Relaxed structures from a DFT study of C at the coincidence interface of Cu(111) with Ta-terminated rock-salt TaN(111)

They can include metastable forms and reference structures, such as a clean host or a free molecule. Learned potentials proposed many of the starting structures, and made any amorphous part.

A periodic cell (CCu91N27Ta36), relaxed in r2SCAN with the first 31 atoms held:
155
Lattice="8.849 2.1896 0 -6.3207 6.5687 0 -0.1344 -0.0832 24.7872" pbc="T T T"
N 7.215 2.768 20.003
N 2.068 4.055 20.027
N 5.17 4.877 20.002
N -0.067 6.263 20.035
N 3.069 7.155 19.972
N 1.239 1.227 20.11
N 4.241 1.917 20.127
N -2.952 5.534 20.111
N -0.879 3.367 20.163
Ta 1.726 5.855 21.244
Ta 2.958 0.715 21.276
Ta 5.993 1.456 21.348
Ta 3.802 3.659 21.331
Ta 0.859 2.966 21.392
Ta -4.254 4.325 21.374
Ta -1.238 5.134 21.383
Ta -6.3 6.526 21.372
Ta -2.135 2.138 21.494
Cu 2.815 2.217 23.488
Cu 1.881 4.418 23.471
Cu -4.516 6.466 23.514
Cu 0.386 6.465 23.469
Cu 2.893 6.743 23.49
Cu -1.986 6.762 23.5
Cu 0.352 1.827 23.629
Cu 7.64 2.165 23.6
Cu 5.226 2.514 23.591
Cu -0.539 4.129 23.614
Cu -2.955 4.54 23.603
Cu 4.375 4.782 23.573
Cu -2.065 2.259 23.967
Cu 3.114 3.817 0.81
Cu -0.723 5.94 0.803
Cu 1.805 5.99 0.789
Cu 3.028 8.22 0.8
Cu 1.83 1.585 0.891
Cu 4.294 1.617 0.866
Cu 0.626 3.732 0.915
Cu -3.223 6.026 0.874
Cu 4.352 6.095 0.859
Cu 0.431 8.149 0.87
Cu -0.718 1.563 1.036
Cu -1.947 3.836 1.025
Cu 5.546 3.827 0.995
Cu -4.557 5.311 2.913
Cu 0.516 5.283 2.898
Cu 3.033 5.286 2.878
Cu -0.775 7.452 2.932
Cu 1.764 7.478 2.87
Cu 0.534 0.896 2.986
Cu 3.04 0.905 2.978
Cu -0.729 3.091 3.003
Cu 1.803 3.084 2.971
Cu 4.278 3.076 2.97
Cu 6.805 3.072 2.981
Cu -2.017 5.311 2.967
Cu 5.545 5.3 2.973
Cu 2.991 6.768 4.937
Cu -2.06 2.374 4.997
Cu 0.493 2.375 5.043
Cu 5.518 2.358 5.018
Cu 8.054 2.372 4.987
Cu -3.325 4.587 4.981
Cu -0.772 4.581 4.996
Cu 1.748 4.577 4.992
Cu 4.245 4.565 4.986
Cu -4.581 6.764 5.036
Cu -2.051 6.767 5.038
Cu 0.487 6.761 4.968
Cu 3.004 2.373 5.079
Cu -0.825 1.647 7.038
Cu 5.471 3.838 7.018
Cu -2.08 3.863 6.99
Cu -0.78 6.065 7.042
Cu 4.196 6.063 6.979
Cu 2.94 8.241 7.038
Cu 0.471 3.865 7.058
Cu 2.957 3.862 7.12
Cu -3.352 6.055 7.068
Cu 1.719 6.06 7.055
Cu 0.442 8.218 7.065
Cu 1.707 1.659 7.162
Cu 4.241 1.658 7.16
Cu 5.405 5.363 8.935
Cu -0.832 3.109 9.003
Cu -4.713 5.362 9.038
Cu -2.019 5.36 9.008
Cu 6.685 3.115 9.056
Cu 0.474 5.338 9.125
Cu 0.369 0.903 9.175
Cu 2.967 0.926 9.249
Cu 1.645 3.112 9.246
Cu 4.155 3.179 9.196
Cu 2.918 5.367 9.169
Cu -0.818 7.535 9.232
Cu 1.655 7.516 9.198
Cu -3.38 4.767 10.841
Cu -2.262 2.459 10.868
Cu -0.728 4.488 11.04
Cu 4.14 4.822 11.237
Cu 0.254 2.21 11.265
Cu 7.687 2.397 11.288
Cu 5.272 2.597 11.305
Cu -4.605 6.79 11.305
Cu -1.998 6.832 11.329
Cu 2.837 2.41 11.4
Cu 1.687 4.54 11.356
Cu 0.425 6.68 11.369
Cu 2.902 6.935 11.367
C -2.252 3.986 12.198
Ta -1.883 2.307 13.393
Ta -3.971 4.516 13.374
Ta 0.224 0.149 13.481
Ta 6.009 1.504 13.531
Ta -1.099 5.227 13.547
Ta 3.112 0.844 13.576
Ta 1.068 3.035 13.566
Ta 3.946 3.698 13.567
Ta 1.869 5.92 13.643
N 5.73 3.309 14.705
N 3.675 5.533 14.728
N 1.473 7.75 14.673
N -0.291 1.812 14.822
N -4.459 6.133 14.82
N -2.387 3.952 14.866
N 0.466 4.622 14.943
N 2.636 2.461 14.957
N -1.586 6.885 14.961
Ta 2.32 4.305 16.016
Ta 0.241 6.481 16.006
Ta 3.041 7.145 16.148
Ta 1.251 1.153 16.204
Ta 4.462 2.169 16.171
Ta 7.292 2.731 16.157
Ta 5.162 4.864 16.16
Ta -0.825 3.368 16.274
Ta -2.924 5.562 16.258
N 3.114 0.867 17.215
N 1.058 3.026 17.275
N -1.072 5.273 17.285
N 3.743 3.753 17.513
N 1.738 5.85 17.511
N -0.295 7.956 17.478
N -0.008 -0.036 17.641
N -2.11 2.134 17.619
N -4.235 4.322 17.573
Ta -0.285 1.837 18.716
Ta 2.542 2.336 18.724
Ta 5.422 3.086 18.707
Ta -2.374 3.991 18.697
Ta 0.363 4.526 18.711
Ta -4.463 6.207 18.674
Ta -1.747 6.789 18.717
Ta 3.377 5.333 18.903
Ta 1.254 7.525 18.892

A periodic cell (CCu91N27Ta36), relaxed in r2SCAN with the first 31 atoms held:
155
Lattice="8.849 2.1896 0 -6.3207 6.5687 0 -0.1344 -0.0832 24.7872" pbc="T T T"
N 7.215 2.768 20.003
N 2.068 4.055 20.027
N 5.17 4.877 20.002
N -0.067 6.263 20.035
N 3.069 7.155 19.972
N 1.239 1.227 20.11
N 4.241 1.917 20.127
N -2.952 5.534 20.111
N -0.879 3.367 20.163
Ta 1.726 5.855 21.244
Ta 2.958 0.715 21.276
Ta 5.993 1.456 21.348
Ta 3.802 3.659 21.331
Ta 0.859 2.966 21.392
Ta -4.254 4.325 21.374
Ta -1.238 5.134 21.383
Ta -6.3 6.526 21.372
Ta -2.135 2.138 21.494
Cu 2.815 2.217 23.488
Cu 1.881 4.418 23.471
Cu -4.516 6.466 23.514
Cu 0.386 6.465 23.469
Cu 2.893 6.743 23.49
Cu -1.986 6.762 23.5
Cu 0.352 1.827 23.629
Cu 7.64 2.165 23.6
Cu 5.226 2.514 23.591
Cu -0.539 4.129 23.614
Cu -2.955 4.54 23.603
Cu 4.375 4.782 23.573
Cu -2.065 2.259 23.967
Cu 3.172 3.784 0.801
Cu -0.675 5.912 0.81
Cu -5.771 5.991 0.811
Cu 1.857 5.952 0.791
Cu 1.883 1.544 0.88
Cu 4.352 1.584 0.876
Cu 0.679 3.692 0.894
Cu -3.175 5.993 0.883
Cu 4.409 6.059 0.873
Cu 0.493 8.109 0.887
Cu -0.67 1.527 1.026
Cu -1.893 3.808 1.03
Cu 5.607 3.788 1.014
Cu 1.891 3.022 2.947
Cu -4.466 5.247 2.938
Cu 0.601 5.217 2.889
Cu 3.127 5.224 2.884
Cu -0.687 7.393 2.947
Cu 1.86 7.405 2.886
Cu 0.625 0.831 2.977
Cu 3.128 0.843 2.982
Cu -0.642 3.031 2.998
Cu 4.369 3.018 2.979
Cu 6.905 3.008 2.995
Cu 5.64 5.243 2.992
Cu -1.932 5.253 2.985
Cu -1.931 2.293 5.013
Cu 0.617 2.289 5.024
Cu 5.646 2.284 5.027
Cu 8.196 2.274 4.995
Cu -3.199 4.505 5.019
Cu -0.653 4.5 5.003
Cu 1.871 4.488 4.969
Cu 4.377 4.487 5.005
Cu 0.606 6.666 4.965
Cu 3.126 6.673 4.972
Cu 3.126 2.289 5.062
Cu -4.452 6.675 5.055
Cu -1.931 6.685 5.06
Cu -0.656 1.526 7.028
Cu -1.916 3.769 7.025
Cu 0.626 3.758 7.036
Cu 5.633 3.755 7.046
Cu 1.874 5.937 7.043
Cu 4.382 5.954 7.045
Cu 0.606 8.093 7.033
Cu 1.863 1.553 7.143
Cu 3.112 3.756 7.089
Cu -5.712 5.916 7.092
Cu -3.185 5.949 7.131
Cu -0.641 5.956 7.074
Cu 4.395 1.569 7.151
Cu -0.625 2.969 8.987
Cu 6.876 2.956 9.001
Cu 5.667 5.257 9.025
Cu -1.837 5.237 9.129
Cu 0.647 5.201 9.116
Cu 3.154 5.246 9.134
Cu 0.578 0.735 9.175
Cu 3.134 0.836 9.241
Cu 1.829 2.997 9.204
Cu 4.334 3.086 9.183
Cu -4.406 5.192 9.2
Cu -0.657 7.426 9.212
Cu 1.853 7.363 9.15
Cu -1.927 2.216 10.86
Cu -0.491 4.166 11.089
Cu 7.845 2.17 11.246
Cu -2.859 4.523 11.207
Cu 2.117 4.498 11.222
Cu 0.496 1.942 11.28
Cu 3.002 2.305 11.345
Cu 5.437 2.493 11.281
Cu 4.537 4.787 11.281
Cu -4.353 6.56 11.333
Cu 0.512 6.582 11.28
Cu 3.119 6.803 11.285
Cu -1.879 6.781 11.351
C 0.668 4.952 12.411
Ta -1.895 2.409 13.343
Ta 0.274 0.229 13.451
Ta 1.03 3.17 13.546
Ta -4.02 4.61 13.458
Ta 3.138 0.912 13.556
Ta 6.056 1.543 13.581
Ta 3.93 3.755 13.555
Ta -1.065 5.266 13.555
Ta 1.962 6.097 13.595
N 5.719 3.361 14.617
N 1.517 7.861 14.738
N -0.297 1.845 14.788
N -2.393 3.994 14.803
N 3.707 5.534 14.751
N -4.467 6.224 14.838
N 2.633 2.512 14.949
N -1.608 6.905 14.954
N 0.327 4.551 15.086
Ta 2.268 4.371 15.961
Ta 0.242 6.488 15.97
Ta 3.03 7.12 16.126
Ta 1.271 1.22 16.218
Ta 4.479 2.191 16.151
Ta 7.235 2.819 16.152
Ta 5.232 4.904 16.152
Ta -2.933 5.592 16.236
Ta -0.88 3.356 16.258
N 3.132 0.898 17.209
N 1.036 3.064 17.286
N -1.093 5.278 17.283
N 3.742 3.781 17.45
N 1.731 5.877 17.505
N -0.288 7.965 17.474
N -0.028 -0.041 17.575
N -4.236 4.332 17.565
N -2.131 2.134 17.706
Ta -0.277 1.828 18.713
Ta 2.546 2.363 18.715
Ta 5.398 3.088 18.716
Ta -2.382 4.003 18.711
Ta 0.352 4.538 18.715
Ta -4.47 6.22 18.657
Ta -1.748 6.797 18.715
Ta 3.383 5.324 18.88
Ta 1.248 7.536 18.898

A periodic cell (CCu91N27Ta36), relaxed in r2SCAN with the first 31 atoms held:
155
Lattice="8.849 2.1896 0 -6.3207 6.5687 0 -0.1344 -0.0832 24.7872" pbc="T T T"
N 7.215 2.768 20.003
N 2.068 4.055 20.027
N 5.17 4.877 20.002
N -0.067 6.263 20.035
N 3.069 7.155 19.972
N 1.239 1.227 20.11
N 4.241 1.917 20.127
N -2.952 5.534 20.111
N -0.879 3.367 20.163
Ta 1.726 5.855 21.244
Ta 2.958 0.715 21.276
Ta 5.993 1.456 21.348
Ta 3.802 3.659 21.331
Ta 0.859 2.966 21.392
Ta -4.254 4.325 21.374
Ta -1.238 5.134 21.383
Ta -6.3 6.526 21.372
Ta -2.135 2.138 21.494
Cu 2.815 2.217 23.488
Cu 1.881 4.418 23.471
Cu -4.516 6.466 23.514
Cu 0.386 6.465 23.469
Cu 2.893 6.743 23.49
Cu -1.986 6.762 23.5
Cu 0.352 1.827 23.629
Cu 7.64 2.165 23.6
Cu 5.226 2.514 23.591
Cu -0.539 4.129 23.614
Cu -2.955 4.54 23.603
Cu 4.375 4.782 23.573
Cu -2.065 2.259 23.967
Cu 3.227 3.807 0.789
Cu -0.621 5.944 0.822
Cu -5.724 6.016 0.808
Cu 1.908 5.978 0.79
Cu 1.931 1.568 0.872
Cu 4.409 1.608 0.882
Cu 0.734 3.724 0.882
Cu -3.121 6.023 0.875
Cu 4.467 6.09 0.86
Cu 0.55 8.135 0.906
Cu -0.623 1.56 1.024
Cu -1.833 3.842 1.016
Cu 5.659 3.811 1.022
Cu 1.986 3.069 2.922
Cu -4.374 5.289 2.929
Cu 0.692 5.264 2.892
Cu 3.222 5.269 2.868
Cu 1.948 7.446 2.893
Cu 0.712 0.874 2.961
Cu 3.22 0.888 2.976
Cu -0.552 3.085 2.981
Cu 4.461 3.063 2.98
Cu 6.992 3.055 3.001
Cu -1.843 5.299 2.986
Cu 5.735 5.295 2.983
Cu -0.597 7.435 2.966
Cu 2.004 4.552 4.947
Cu 5.769 2.344 5.034
Cu 8.315 2.336 4.987
Cu -1.803 2.367 5.002
Cu 0.745 2.356 4.986
Cu 3.261 2.355 5.037
Cu -3.076 4.566 5.03
Cu -0.531 4.566 5.003
Cu 4.511 4.557 4.989
Cu -4.323 6.731 5.032
Cu 0.727 6.723 4.988
Cu 3.251 6.728 4.965
Cu -1.806 6.741 5.082
Cu -0.494 1.628 6.993
Cu 5.797 3.841 7.027
Cu -1.763 3.853 7.041
Cu 0.8 3.851 6.996
Cu -5.559 5.981 7.042
Cu 0.754 8.179 7.042
Cu 2.041 1.638 7.066
Cu 3.306 3.85 7.051
Cu -0.489 6.024 7.124
Cu 2.032 6.003 7.052
Cu 4.535 6.027 7.065
Cu 4.55 1.643 7.158
Cu -3.036 6.016 7.161
Cu 0.793 0.845 9.017
Cu -0.383 3.136 8.962
Cu 7.07 3.112 8.98
Cu 2.121 3.138 9.071
Cu -3.013 3.156 9.057
Cu 2.034 7.443 9.107
Cu 3.299 0.904 9.248
Cu 4.572 3.166 9.174
Cu -4.27 5.255 9.221
Cu -1.673 5.309 9.211
Cu 0.842 5.306 9.179
Cu 3.324 5.312 9.202
Cu -0.482 7.527 9.23
Cu -1.633 2.485 10.845
Cu 0.992 2.264 10.942
Cu 8.254 2.377 10.986
Cu 3.359 2.342 11.309
Cu 5.796 2.598 11.257
Cu -0.222 4.519 11.261
Cu -2.737 4.604 11.306
Cu 4.71 4.797 11.315
Cu -4.264 6.592 11.307
Cu 0.727 6.831 11.342
Cu 2.204 4.5 11.364
Cu -1.694 6.813 11.402
Cu 3.188 6.784 11.359
C -0.374 1.803 12.21
Ta 0.161 0.152 13.444
Ta -2.006 2.328 13.389
Ta 0.936 3.009 13.506
Ta 3.88 3.688 13.527
Ta -4.103 4.538 13.502
Ta 3.064 0.848 13.568
Ta 5.958 1.49 13.575
Ta -1.188 5.236 13.568
Ta 1.738 5.908 13.618
N 5.629 3.33 14.727
N 3.558 5.47 14.658
N -2.412 3.941 14.824
N 1.462 7.759 14.752
N -0.36 1.785 14.88
N 2.592 2.489 14.949
N 0.42 4.623 14.93
N -4.554 6.2 14.851
N -1.667 6.87 14.948
Ta 2.265 4.32 16.003
Ta 0.157 6.496 16.018
Ta 4.448 2.124 16.18
Ta 7.151 2.728 16.167
Ta 5.11 4.972 16.156
Ta -3 5.525 16.207
Ta 3.07 7.065 16.153
Ta 1.24 1.217 16.269
Ta -0.851 3.379 16.286
N 3.097 0.836 17.218
N 1.041 3.067 17.311
N -1.14 5.274 17.278
N 3.739 3.746 17.463
N 1.699 5.862 17.503
N -6.366 6.502 17.549
N -0.318 7.931 17.532
N -2.158 2.158 17.597
N -4.228 4.346 17.653
Ta -0.305 1.811 18.688
Ta 2.547 2.343 18.721
Ta 5.41 3.087 18.702
Ta -2.372 3.986 18.721
Ta 0.337 4.54 18.711
Ta -4.5 6.224 18.676
Ta -1.773 6.787 18.727
Ta 3.37 5.322 18.877
Ta 1.263 7.518 18.91

A periodic cell (CCu91N27Ta36), relaxed in r2SCAN with the first 31 atoms held:
155
Lattice="8.849 2.1896 0 -6.3207 6.5687 0 -0.1344 -0.0832 24.7872" pbc="T T T"
N 7.215 2.768 20.003
N 2.068 4.055 20.027
N 5.17 4.877 20.002
N -0.067 6.263 20.035
N 3.069 7.155 19.972
N 1.239 1.227 20.11
N 4.241 1.917 20.127
N -2.952 5.534 20.111
N -0.879 3.367 20.163
Ta 1.726 5.855 21.244
Ta 2.958 0.715 21.276
Ta 5.993 1.456 21.348
Ta 3.802 3.659 21.331
Ta 0.859 2.966 21.392
Ta -4.254 4.325 21.374
Ta -1.238 5.134 21.383
Ta -6.3 6.526 21.372
Ta -2.135 2.138 21.494
Cu 2.815 2.217 23.488
Cu 1.881 4.418 23.471
Cu -4.516 6.466 23.514
Cu 0.386 6.465 23.469
Cu 2.893 6.743 23.49
Cu -1.986 6.762 23.5
Cu 0.352 1.827 23.629
Cu 7.64 2.165 23.6
Cu 5.226 2.514 23.591
Cu -0.539 4.129 23.614
Cu -2.955 4.54 23.603
Cu 4.375 4.782 23.573
Cu -2.065 2.259 23.967
Cu 3.147 3.741 0.795
Cu -0.706 5.862 0.797
Cu 1.827 5.906 0.786
Cu 3.058 8.129 0.82
Cu 1.859 1.495 0.878
Cu 4.323 1.539 0.862
Cu 0.652 3.638 0.888
Cu -3.205 5.941 0.889
Cu 4.377 6.009 0.885
Cu 0.466 8.059 0.868
Cu -0.693 1.469 1.015
Cu 5.587 3.744 1.002
Cu -1.924 3.761 1.039
Cu 1.844 2.941 2.941
Cu 0.548 5.132 2.877
Cu 3.072 5.145 2.883
Cu -0.735 7.306 2.917
Cu 1.81 7.324 2.881
Cu 0.581 0.748 2.98
Cu 3.082 0.76 2.976
Cu -0.683 2.941 2.989
Cu 4.322 2.94 2.951
Cu 6.864 2.924 2.975
Cu -4.514 5.164 2.954
Cu -1.981 5.166 2.989
Cu 5.595 5.162 2.992
Cu 0.533 6.544 4.944
Cu -1.986 2.175 4.997
Cu 0.559 2.177 5.029
Cu 3.06 2.176 5.034
Cu 5.58 2.164 4.978
Cu 8.135 2.161 4.989
Cu -3.264 4.386 5.032
Cu -0.719 4.367 4.996
Cu 1.791 4.377 4.967
Cu 4.307 4.377 4.981
Cu -1.997 6.555 5.039
Cu 3.052 6.562 4.98
Cu -4.514 6.559 5.071
Cu -0.719 1.393 7.027
Cu -1.994 3.607 7.032
Cu 3.013 3.625 7.038
Cu 5.562 3.602 6.985
Cu -0.731 5.763 7.045
Cu 1.766 5.792 7.049
Cu 4.288 5.809 7.045
Cu 0.525 7.941 6.985
Cu 4.31 1.401 7.069
Cu 0.534 3.609 7.07
Cu 3.053 7.964 7.111
Cu 1.792 1.417 7.155
Cu -3.268 5.792 7.155
Cu 6.813 2.763 8.946
Cu 4.226 2.897 9.008
Cu 5.574 5.057 8.992
Cu -0.719 2.808 9.055
Cu 2.999 5.07 9.12
Cu -0.745 7.142 9.055
Cu 0.499 0.585 9.193
Cu 1.734 2.855 9.221
Cu -4.516 5.008 9.235
Cu -1.958 5.011 9.162
Cu 0.522 5.01 9.203
Cu -3.267 7.242 9.246
Cu 1.756 7.173 9.154
Cu 5.364 2.007 10.884
Cu 6.837 4.158 10.864
Cu 4.326 4.449 11.04
Cu 7.895 1.947 11.197
Cu -3.052 4.251 11.231
Cu 0.406 1.861 11.299
Cu 2.897 2.179 11.308
Cu -0.623 4.061 11.279
Cu -2.037 6.479 11.321
Cu 1.843 4.364 11.365
Cu -4.504 6.412 11.371
Cu 0.4 6.389 11.37
Cu 3.065 6.532 11.362
C 5.569 3.384 12.208
Ta 5.957 1.613 13.429
Ta -2.007 2.325 13.408
Ta 0.148 0.142 13.502
Ta 0.999 3.054 13.527
Ta 3.896 3.707 13.507
Ta -4.145 4.561 13.523
Ta -1.164 5.265 13.525
Ta 3.08 0.869 13.553
Ta 1.787 5.965 13.681
N -0.348 1.844 14.766
N 5.609 3.295 14.826
N -2.42 3.992 14.773
N 3.633 5.452 14.811
N -4.501 6.229 14.797
N 1.363 7.808 14.762
N 2.618 2.503 14.941
N 0.359 4.602 14.864
N -1.602 6.93 14.923
Ta 2.188 4.339 15.949
Ta 0.209 6.438 15.959
Ta 3.081 7.184 16.135
Ta 1.21 1.217 16.18
Ta 7.285 2.838 16.199
Ta -0.889 3.382 16.221
Ta 5.255 4.977 16.208
Ta -2.97 5.561 16.188
Ta 4.428 2.141 16.261
N 3.058 0.847 17.193
N 1.018 3.056 17.267
N -1.121 5.286 17.255
N 3.737 3.829 17.407
N -0.249 7.961 17.449
N 1.74 5.888 17.471
N -4.238 4.371 17.608
N -6.321 6.53 17.613
N -2.109 2.157 17.712
Ta -0.268 1.842 18.714
Ta 2.569 2.385 18.696
Ta 5.382 3.084 18.69
Ta -2.36 4.012 18.714
Ta 0.351 4.552 18.695
Ta -4.454 6.239 18.688
Ta -1.742 6.823 18.698
Ta 3.372 5.323 18.881
Ta 1.248 7.533 18.909

A periodic cell (CCu91N27Ta36), relaxed in r2SCAN with the first 31 atoms held:
155
Lattice="8.849 2.1896 0 -6.3207 6.5687 0 -0.1344 -0.0832 24.7872" pbc="T T T"
N 7.215 2.768 20.003
N 2.068 4.055 20.027
N 5.17 4.877 20.002
N -0.067 6.263 20.035
N 3.069 7.155 19.972
N 1.239 1.227 20.11
N 4.241 1.917 20.127
N -2.952 5.534 20.111
N -0.879 3.367 20.163
Ta 1.726 5.855 21.244
Ta 2.958 0.715 21.276
Ta 5.993 1.456 21.348
Ta 3.802 3.659 21.331
Ta 0.859 2.966 21.392
Ta -4.254 4.325 21.374
Ta -1.238 5.134 21.383
Ta -6.3 6.526 21.372
Ta -2.135 2.138 21.494
Cu 2.815 2.217 23.488
Cu 1.881 4.418 23.471
Cu -4.516 6.466 23.514
Cu 0.386 6.465 23.469
Cu 2.893 6.743 23.49
Cu -1.986 6.762 23.5
Cu 0.352 1.827 23.629
Cu 7.64 2.165 23.6
Cu 5.226 2.514 23.591
Cu -0.539 4.129 23.614
Cu -2.955 4.54 23.603
Cu 4.375 4.782 23.573
Cu -2.065 2.259 23.967
Cu 3.16 3.793 0.799
Cu -0.685 5.923 0.808
Cu -5.781 6.002 0.811
Cu 1.845 5.966 0.789
Cu 1.871 1.556 0.883
Cu 4.341 1.593 0.871
Cu 0.669 3.706 0.898
Cu -3.185 6.004 0.88
Cu 4.399 6.071 0.868
Cu 0.48 8.122 0.885
Cu -0.679 1.539 1.031
Cu -1.903 3.819 1.027
Cu 5.596 3.8 1.008
Cu 1.871 3.04 2.949
Cu 0.581 5.24 2.89
Cu 3.106 5.244 2.874
Cu -4.483 5.264 2.934
Cu -0.708 7.41 2.943
Cu 1.837 7.429 2.888
Cu 0.605 0.849 2.983
Cu 3.11 0.86 2.98
Cu 4.348 3.036 2.967
Cu 6.884 3.028 2.994
Cu -0.66 3.053 2.998
Cu -1.952 5.27 2.982
Cu 5.623 5.261 2.988
Cu -1.953 2.319 5.011
Cu 0.587 2.316 5.028
Cu 5.612 2.305 5.013
Cu 8.163 2.305 5.003
Cu -3.224 4.526 5.02
Cu -0.679 4.529 5.005
Cu 1.839 4.518 4.962
Cu 4.344 4.512 4.986
Cu 0.571 6.697 4.975
Cu 3.094 6.7 4.96
Cu 3.097 2.312 5.052
Cu -4.476 6.696 5.055
Cu -1.959 6.702 5.06
Cu -0.69 1.568 7.046
Cu -1.939 3.801 7.03
Cu 0.593 3.799 7.037
Cu 5.593 3.783 7.013
Cu 1.823 5.975 7.036
Cu 4.337 5.982 7.028
Cu 0.554 8.144 7.041
Cu 1.825 1.58 7.137
Cu 4.348 1.586 7.133
Cu 3.068 3.787 7.064
Cu -5.753 5.945 7.079
Cu -3.222 5.965 7.143
Cu -0.685 5.986 7.101
Cu -0.633 3.041 9.01
Cu 6.821 3.038 9.012
Cu 5.638 5.292 8.984
Cu 4.279 3.104 9.123
Cu 3.064 5.274 9.099
Cu 1.767 7.422 9.114
Cu 0.526 0.762 9.164
Cu 3.075 0.847 9.238
Cu 1.793 3.026 9.191
Cu -4.468 5.205 9.201
Cu 0.586 5.242 9.159
Cu -1.884 5.261 9.185
Cu -0.72 7.474 9.217
Cu -1.92 2.349 10.87
Cu 4.523 4.795 11.072
Cu 0.469 2.025 11.246
Cu 7.772 2.279 11.226
Cu 5.39 2.571 11.224
Cu 1.919 4.46 11.246
Cu 2.907 6.903 11.211
Cu 2.945 2.289 11.335
Cu -0.462 4.286 11.264
Cu -2.894 4.577 11.29
Cu -4.465 6.571 11.334
Cu 0.427 6.616 11.319
Cu -1.95 6.819 11.351
C 3.255 5.409 12.366
Ta -2.147 2.314 13.359
Ta 0.107 0.149 13.49
Ta 5.846 1.507 13.476
Ta 0.921 3.054 13.541
Ta 3.794 3.746 13.529
Ta -4.264 4.452 13.505
Ta -1.296 5.258 13.507
Ta 2.974 0.845 13.559
Ta 1.645 5.916 13.61
N -0.461 1.849 14.68
N 1.276 7.762 14.661
N 5.56 3.266 14.761
N -2.514 3.96 14.778
N 2.569 2.494 14.94
N 0.26 4.641 14.852
N -4.579 6.131 14.863
N -1.667 6.897 14.941
N 3.596 5.428 15.014
Ta 2.079 4.317 15.987
Ta 0.216 6.437 16.043
Ta 1.112 1.219 16.118
Ta 7.26 2.769 16.15
Ta 2.879 7.18 16.142
Ta 4.382 2.11 16.224
Ta -0.919 3.378 16.197
Ta 5.266 4.894 16.211
Ta -2.924 5.578 16.213
N 2.959 0.853 17.184
N 0.971 3.016 17.302
N -1.117 5.261 17.294
N 3.71 3.801 17.38
N -4.279 4.379 17.496
N 1.721 5.851 17.543
N -0.296 7.972 17.48
N 0.014 -0.011 17.631
N -2.073 2.107 17.698
Ta -0.277 1.841 18.74
Ta 2.585 2.378 18.701
Ta 5.359 3.102 18.689
Ta -2.404 3.99 18.695
Ta 0.336 4.543 18.715
Ta -4.444 6.214 18.692
Ta -1.774 6.819 18.686
Ta 3.392 5.317 18.851
Ta 1.256 7.534 18.903
